Relaxed structures from a DFT study of the C vacancy at the perfect 60° dislocation in C (Fd-3m)

They can include metastable forms and reference structures, such as a clean host or a free molecule. Learned potentials proposed many of the starting structures, and made any amorphous part.

The defect in the dipole's cell (C575, charge +1, net moment 1 μB), relaxed in r2SCAN:
575
Lattice="12.0139 -12.4428 -0.6618 14.2418 12.4428 0.4701 0 0 10.0687" pbc="T T T"
C 11.354 -0.292 -0.094
C 12.968 -10.644 0.017
C 10.114 -10.102 0.034
C 14.501 -10.137 0.038
C 10.181 -2.405 0.03
C 14.497 -2.346 0.03
C 11.559 -1.852 -0.005
C 15.923 -1.795 0.04
C 15.665 -0.242 -0.036
C 17.005 0.321 -0.025
C 10.233 -8.565 0.083
C 14.609 -8.586 0.072
C 11.699 -8.054 0.072
C 16.132 -8.09 0.108
C 11.739 -6.51 0.085
C 16.151 -6.507 0.116
C 8.879 -6.015 0.138
C 13.193 -5.988 0.08
C 8.87 -4.512 0.126
C 13.163 -4.434 0.066
C 17.617 -4.366 0.145
C 10.269 -3.953 0.078
C 14.604 -3.904 0.069
C 7.424 -2.122 0.139
C 7.444 -6.5 0.208
C 17.645 -5.977 0.159
C 19.121 -3.789 0.196
C 19.056 -2.165 0.184
C 7.208 -0.682 0.197
C 6.018 -4.048 0.318
C 20.829 -1.664 0.318
C 4.585 -4.478 0.384
C 6.042 -2.59 0.354
C 25.491 -0.263 0.423
C 21.191 -0.114 0.385
C 22.678 0.311 0.427
C 3.329 -1.868 0.517
C 22.871 1.858 0.508
C 3.568 -0.316 0.627
C 0.753 0.253 0.63
C 5.081 0.116 0.692
C 20.178 2.562 0.681
C 20.225 4.022 0.718
C 21.66 4.454 0.653
C 5.436 1.657 0.753
C 18.809 6.474 0.83
C 7.207 2.147 0.909
C 7.143 3.771 0.888
C 8.647 4.351 0.936
C 17.385 4.469 0.94
C 8.618 5.962 0.919
C 17.383 5.983 0.9
C 19.063 0.593 0.968
C 18.826 2.063 0.962
C 11.66 3.889 1.009
C 15.989 3.93 0.992
C 13.1 4.42 1.007
C 13.066 5.974 0.987
C 10.11 6.493 0.957
C 14.518 6.495 0.975
C 14.552 8.039 0.983
C 10.127 8.078 0.961
C 16.011 8.549 0.962
C 11.645 8.574 0.991
C 11.75 10.127 1.021
C 16.112 10.093 1.002
C 13.278 10.633 1.037
C 9.238 -0.342 1.149
C 10.592 0.22 1.138
C 10.341 1.778 1.051
C 14.697 1.834 1.096
C 11.769 2.331 1.055
C 16.06 2.391 1.082
C 13.516 -0.269 1.197
C 14.904 0.274 1.19
C 10.79 -10.631 1.277
C 12.287 -10.118 1.283
C 12.402 -8.572 1.32
C 13.893 -8.06 1.33
C 13.926 -6.504 1.341
C 10.998 -4.456 1.337
C 15.369 -4.414 1.347
C 12.416 -3.921 1.316
C 12.314 -2.366 1.274
C 16.734 -2.296 1.34
C 9.45 -1.921 1.285
C 13.719 -1.829 1.264
C 17.839 -0.144 1.285
C 9.552 -8.039 1.364
C 9.589 -6.519 1.381
C 18.395 -6.508 1.443
C 11.022 -5.996 1.351
C 15.404 -5.986 1.36
C 8.167 -4.052 1.412
C 16.837 -3.864 1.374
C 8.132 -2.585 1.357
C 18.21 -1.689 1.376
C 6.73 -6.007 1.509
C 6.737 -4.53 1.525
C 19.879 -4.324 1.484
C 21.41 -3.826 1.548
C 21.493 -2.251 1.581
C 23.087 -1.776 1.626
C 20.519 0.509 1.615
C 3.893 -3.944 1.682
C 3.96 -2.426 1.734
C 5.365 -2.013 1.698
C 23.324 -0.231 1.675
C 24.836 0.265 1.694
C 22.264 2.408 1.819
C 7.133 -0.622 1.897
C 5.662 -0.497 1.932
C 1.414 -0.276 1.88
C 2.938 0.224 1.906
C 20.843 1.991 1.852
C 22.352 3.927 1.872
C 3.169 1.765 1.957
C 4.768 2.237 2.008
C 4.849 3.811 2.041
C 19.522 4.506 2.037
C 6.383 4.306 2.113
C 19.526 5.986 2.051
C 8.043 1.679 2.232
C 9.426 3.848 2.226
C 18.113 3.992 2.176
C 10.894 4.399 2.249
C 10.857 5.972 2.23
C 15.235 5.982 2.225
C 7.867 6.491 2.152
C 12.333 6.491 2.243
C 16.665 6.502 2.184
C 12.362 8.048 2.249
C 16.698 8.023 2.195
C 8.345 0.149 2.305
C 12.542 1.813 2.345
C 16.822 1.889 2.338
C 9.527 2.281 2.267
C 13.942 2.353 2.335
C 18.153 2.475 2.276
C 13.843 3.907 2.277
C 15.257 4.445 2.252
C 13.85 8.559 2.253
C 13.959 10.107 2.285
C 15.449 10.619 2.285
C 11.352 -0.292 2.434
C 12.741 0.252 2.424
C 12.966 -10.644 2.533
C 14.499 -2.343 2.549
C 11.559 -1.853 2.518
C 15.707 -0.238 2.493
C 17.097 0.338 2.493
C 10.137 -10.105 2.557
C 14.497 -10.136 2.555
C 10.244 -8.562 2.601
C 14.608 -8.585 2.589
C 11.704 -8.052 2.589
C 16.131 -8.09 2.625
C 11.742 -6.508 2.602
C 16.15 -6.507 2.633
C 13.194 -5.987 2.597
C 13.163 -4.433 2.584
C 10.271 -3.953 2.601
C 14.605 -3.903 2.587
C 10.183 -2.406 2.552
C 7.387 -2.042 2.568
C 15.93 -1.794 2.56
C 7.45 -6.498 2.728
C 8.885 -6.016 2.664
C 17.644 -5.978 2.676
C 8.875 -4.516 2.653
C 17.616 -4.367 2.662
C 19.117 -3.788 2.708
C 19.057 -2.161 2.695
C 6.022 -4.024 2.83
C 20.793 -1.673 2.829
C 4.588 -4.462 2.899
C 6.041 -2.55 2.856
C 25.497 -0.263 2.941
C 21.092 -0.132 2.877
C 22.667 0.311 2.934
C 3.337 -1.867 3.04
C 22.918 1.858 3.037
C 0.751 0.252 3.147
C 3.592 -0.322 3.16
C 5.18 0.118 3.229
C 20.218 2.543 3.216
C 20.239 4.018 3.241
C 21.672 4.456 3.173
C 5.469 1.659 3.275
C 18.81 6.493 3.345
C 7.203 2.141 3.426
C 7.145 3.77 3.408
C 17.386 4.509 3.437
C 8.618 5.961 3.437
C 17.376 6.007 3.417
C 18.877 2.03 3.529
C 11.659 3.887 3.529
C 15.993 3.943 3.504
C 8.647 4.35 3.455
C 13.1 4.42 3.528
C 13.066 5.975 3.506
C 10.111 6.493 3.475
C 14.517 6.496 3.494
C 14.552 8.041 3.501
C 10.128 8.076 3.479
C 11.647 8.573 3.509
C 16.011 8.55 3.481
C 11.756 10.125 3.539
C 16.114 10.093 3.523
C 10.548 0.22 3.645
C 10.332 1.775 3.57
C 14.707 1.841 3.61
C 11.767 2.328 3.576
C 16.077 2.397 3.576
C 13.281 10.632 3.556
C 9.151 -0.361 3.659
C 13.523 -0.265 3.708
C 14.91 0.278 3.7
C 10.802 -10.631 3.8
C 12.292 -10.119 3.805
C 12.405 -8.572 3.839
C 13.895 -8.06 3.849
C 12.419 -3.92 3.835
C 12.318 -2.364 3.792
C 9.432 -1.905 3.794
C 13.722 -1.827 3.781
C 17.915 -0.162 3.826
C 9.564 -8.035 3.883
C 9.597 -6.519 3.899
C 13.927 -6.504 3.859
C 11.027 -5.994 3.869
C 15.404 -5.985 3.878
C 11.003 -4.454 3.855
C 15.371 -4.413 3.865
C 8.151 -4.01 3.914
C 16.839 -3.863 3.891
C 8.097 -2.497 3.858
C 16.74 -2.295 3.857
C 18.222 -1.694 3.893
C 18.395 -6.507 3.961
C 6.735 -5.993 4.021
C 6.736 -4.515 4.036
C 19.879 -4.322 4
C 21.41 -3.826 4.064
C 21.49 -2.252 4.093
C 23.084 -1.778 4.138
C 3.9 -3.934 4.2
C 5.41 -2.002 4.223
C 23.318 -0.235 4.186
C 24.837 0.265 4.21
C 20.601 0.488 4.161
C 19.131 0.614 4.205
C 3.981 -2.416 4.255
C 22.304 2.418 4.338
C 1.41 -0.276 4.393
C 2.928 0.224 4.416
C 20.905 2.007 4.367
C 22.371 3.937 4.39
C 5.759 -0.529 4.51
C 3.166 1.766 4.469
C 4.769 2.24 4.522
C 19.527 4.53 4.541
C 4.849 3.813 4.557
C 6.383 4.308 4.63
C 19.531 6.005 4.561
C 18.139 2.585 4.73
C 9.424 3.845 4.744
C 18.1 4.05 4.669
C 10.857 5.971 4.748
C 15.239 5.985 4.745
C 7.867 6.492 4.669
C 16.669 6.512 4.703
C 16.701 8.03 4.716
C 8.043 1.658 4.761
C 16.83 1.916 4.837
C 9.525 2.273 4.786
C 13.853 3.909 4.796
C 10.893 4.398 4.767
C 15.269 4.445 4.769
C 12.333 6.491 4.762
C 12.362 8.048 4.768
C 13.849 8.56 4.771
C 13.957 10.108 4.803
C 15.446 10.619 4.802
C 11.357 -0.29 4.945
C 8.399 0.107 4.894
C 12.752 0.256 4.935
C 12.557 1.815 4.866
C 13.968 2.356 4.854
C 11.562 -1.849 5.031
C 15.682 -0.229 4.994
C 17.033 0.335 4.984
C 12.969 -10.645 5.054
C 10.14 -10.104 5.083
C 14.501 -10.137 5.074
C 10.246 -8.562 5.122
C 14.61 -8.586 5.108
C 11.706 -8.051 5.109
C 16.132 -8.09 5.143
C 11.743 -6.507 5.121
C 13.196 -5.986 5.115
C 13.165 -4.431 5.102
C 10.272 -3.948 5.113
C 14.607 -3.9 5.105
C 10.183 -2.401 5.066
C 14.503 -2.341 5.066
C 15.931 -1.787 5.073
C 7.456 -6.484 5.24
C 16.151 -6.506 5.151
C 8.888 -6.006 5.172
C 17.645 -5.976 5.194
C 8.876 -4.504 5.16
C 17.618 -4.363 5.179
C 19.121 -3.785 5.227
C 19.064 -2.157 5.209
C 7.425 -2.118 5.173
C 7.209 -0.679 5.232
C 20.817 -1.67 5.345
C 4.586 -4.463 5.417
C 6.021 -4.039 5.352
C 6.044 -2.584 5.389
C 21.176 -0.129 5.4
C 25.492 -0.264 5.462
C 22.684 0.306 5.463
C 3.33 -1.866 5.552
C 22.924 1.858 5.561
C 3.567 -0.316 5.662
C 5.08 0.117 5.727
C 0.754 0.252 5.668
C 20.243 2.589 5.675
C 20.254 4.051 5.738
C 21.681 4.473 5.682
C 5.435 1.657 5.788
C 19.065 0.689 5.894
C 7.207 2.148 5.943
C 18.872 2.138 5.92
C 7.142 3.771 5.922
C 17.381 6.011 5.941
C 18.811 6.5 5.861
C 11.663 3.889 6.045
C 16.013 3.945 6.028
C 8.647 4.351 5.971
C 13.104 4.421 6.044
C 17.4 4.515 5.954
C 8.618 5.962 5.953
C 13.068 5.975 6.023
C 10.11 6.493 5.992
C 14.519 6.497 6.011
C 14.552 8.041 6.018
C 10.127 8.077 5.997
C 11.645 8.574 6.027
C 16.011 8.552 5.999
C 16.112 10.094 6.038
C 10.344 1.778 6.088
C 14.751 1.844 6.146
C 11.774 2.331 6.093
C 16.147 2.408 6.106
C 11.75 10.126 6.058
C 13.278 10.633 6.075
C 9.24 -0.34 6.184
C 13.536 -0.26 6.236
C 10.594 0.222 6.174
C 14.938 0.29 6.228
C 10.796 -10.631 6.323
C 12.29 -10.119 6.325
C 12.32 -2.36 6.31
C 9.452 -1.918 6.32
C 13.73 -1.82 6.3
C 17.892 -0.102 6.27
C 12.404 -8.571 6.358
C 13.895 -8.059 6.367
C 9.555 -8.036 6.4
C 9.591 -6.516 6.416
C 13.928 -6.502 6.377
C 11.024 -5.993 6.387
C 15.407 -5.982 6.395
C 11.001 -4.453 6.373
C 15.375 -4.406 6.382
C 8.171 -4.046 6.447
C 12.42 -3.917 6.352
C 16.846 -3.853 6.408
C 8.134 -2.58 6.391
C 16.752 -2.276 6.372
C 18.235 -1.66 6.397
C 18.395 -6.507 6.478
C 6.737 -5.99 6.541
C 19.878 -4.321 6.517
C 6.743 -4.52 6.559
C 21.407 -3.825 6.583
C 21.482 -2.25 6.614
C 20.49 0.529 6.602
C 3.893 -3.94 6.719
C 5.365 -2.011 6.733
C 23.078 -1.777 6.662
C 23.309 -0.234 6.714
C 24.831 0.265 6.736
C 3.96 -2.424 6.77
C 22.267 2.414 6.85
C 7.133 -0.621 6.932
C 1.414 -0.277 6.917
C 2.938 0.224 6.942
C 20.84 2.004 6.85
C 22.355 3.932 6.904
C 5.662 -0.497 6.967
C 3.169 1.765 6.993
C 4.768 2.237 7.043
C 19.539 4.564 7.046
C 4.85 3.811 7.076
C 6.383 4.306 7.147
C 19.537 6.02 7.075
C 18.15 4.04 7.18
C 7.867 6.492 7.187
C 16.669 6.508 7.222
C 16.699 8.026 7.235
C 8.345 0.149 7.34
C 8.043 1.68 7.266
C 9.527 2.281 7.301
C 18.372 2.581 7.254
C 9.426 3.848 7.26
C 13.854 3.908 7.311
C 10.894 4.4 7.283
C 15.27 4.443 7.283
C 10.857 5.972 7.265
C 15.24 5.983 7.262
C 12.334 6.491 7.278
C 12.362 8.048 7.285
C 13.85 8.559 7.289
C 13.958 10.107 7.321
C 15.449 10.619 7.321
C 12.555 1.814 7.378
C 16.991 1.916 7.426
C 13.966 2.353 7.366
C 11.357 -0.29 7.467
C 15.757 -0.209 7.529
C 12.75 0.254 7.457
C 17.183 0.388 7.526
C 12.967 -10.644 7.571
C 10.121 -10.104 7.599
C 14.498 -10.135 7.591
C 10.236 -8.564 7.638
C 14.609 -8.584 7.624
C 11.701 -8.052 7.626
C 11.741 -6.508 7.638
C 13.196 -5.985 7.632
C 13.167 -4.428 7.618
C 10.271 -3.954 7.636
C 14.613 -3.894 7.621
C 10.184 -2.405 7.586
C 14.512 -2.329 7.583
C 7.387 -2.041 7.603
C 11.561 -1.852 7.552
C 15.956 -1.771 7.593
C 16.132 -8.089 7.66
C 16.152 -6.505 7.667
C 8.88 -6.019 7.698
C 17.645 -5.975 7.71
C 8.873 -4.518 7.688
C 17.62 -4.361 7.695
C 19.118 -3.784 7.743
C 19.072 -2.143 7.728
C 7.441 -6.502 7.759
C 4.588 -4.462 7.937
C 6.022 -4.024 7.866
C 6.041 -2.55 7.892
C 20.768 -1.669 7.859
C 21.022 -0.122 7.899
C 25.494 -0.263 7.977
C 22.633 0.316 7.97
C 3.337 -1.869 8.076
C 22.882 1.858 8.073
C 20.047 2.552 8.075
C 3.592 -0.322 8.195
C 0.75 0.252 8.183
C 20.212 4.014 8.235
C 21.656 4.446 8.196
C 5.181 0.118 8.264
C 5.469 1.659 8.31
C 7.145 3.77 8.442
C 18.813 6.493 8.38
C 7.202 2.141 8.461
C 16.008 3.937 8.535
C 8.647 4.35 8.489
C 17.402 4.49 8.461
C 8.618 5.962 8.471
C 13.067 5.974 8.54
C 17.384 5.997 8.456
C 10.11 6.493 8.509
C 14.519 6.495 8.528
C 14.552 8.039 8.536
C 10.127 8.078 8.514
C 16.012 8.549 8.518
C 11.645 8.573 8.544
C 10.332 1.774 8.601
C 14.731 1.841 8.632
C 11.768 2.327 8.606
C 16.12 2.396 8.605
C 11.66 3.887 8.561
C 13.103 4.419 8.559
C 11.751 10.125 8.574
C 16.115 10.093 8.56
C 13.279 10.632 8.591
C 9.151 -0.363 8.692
C 13.53 -0.263 8.736
C 10.548 0.219 8.678
C 14.925 0.282 8.729
C 10.789 -10.631 8.833
C 12.287 -10.118 8.839
C 12.319 -2.364 8.824
C 9.431 -1.908 8.828
C 13.726 -1.824 8.812
C 12.402 -8.572 8.873
C 13.894 -8.059 8.883
C 9.544 -8.045 8.915
C 9.586 -6.526 8.933
C 13.927 -6.502 8.893
C 11.021 -5.998 8.903
C 15.406 -5.983 8.912
C 11 -4.457 8.889
C 15.373 -4.408 8.898
C 8.147 -4.016 8.949
C 12.419 -3.92 8.868
C 16.845 -3.858 8.925
C 8.096 -2.5 8.892
C 16.746 -2.28 8.892
C 18.241 -1.691 8.94
C 17.929 -0.103 8.907
C 18.395 -6.506 8.994
C 19.878 -4.32 9.034
C 6.727 -6.007 9.056
C 6.732 -4.524 9.071
C 21.407 -3.822 9.098
C 21.485 -2.244 9.126
C 3.901 -3.941 9.237
C 23.079 -1.775 9.17
C 23.302 -0.232 9.217
C 24.828 0.266 9.241
C 20.535 0.493 9.213
C 3.981 -2.42 9.292
C 5.409 -2.005 9.258
C 22.201 2.414 9.342
C 1.411 -0.276 9.427
C 20.703 2.011 9.35
C 22.333 3.924 9.419
C 5.759 -0.531 9.545
C 2.929 0.224 9.45
C 19.15 0.412 9.527
C 3.167 1.766 9.504
C 4.769 2.24 9.556
C 4.85 3.813 9.591
C 19.522 4.495 9.571
C 19.523 5.981 9.594
C 18.122 3.966 9.669
C 6.383 4.308 9.664
C 7.867 6.493 9.703
C 16.672 6.498 9.737
C 8.042 1.656 9.794
C 9.525 2.272 9.819
C 9.423 3.844 9.777
C 13.851 3.906 9.826
C 10.893 4.397 9.8
C 15.268 4.441 9.798
C 10.856 5.971 9.781
C 15.24 5.98 9.778
C 12.333 6.49 9.795
C 12.361 8.047 9.801
C 16.703 8.023 9.751
C 13.849 8.559 9.805
C 13.957 10.107 9.837
C 15.446 10.619 9.836
C 8.398 0.105 9.928
C 12.55 1.813 9.889
C 16.8 1.883 9.882
C 13.958 2.353 9.876
C 18.05 2.526 9.928
C 12.747 0.254 9.963
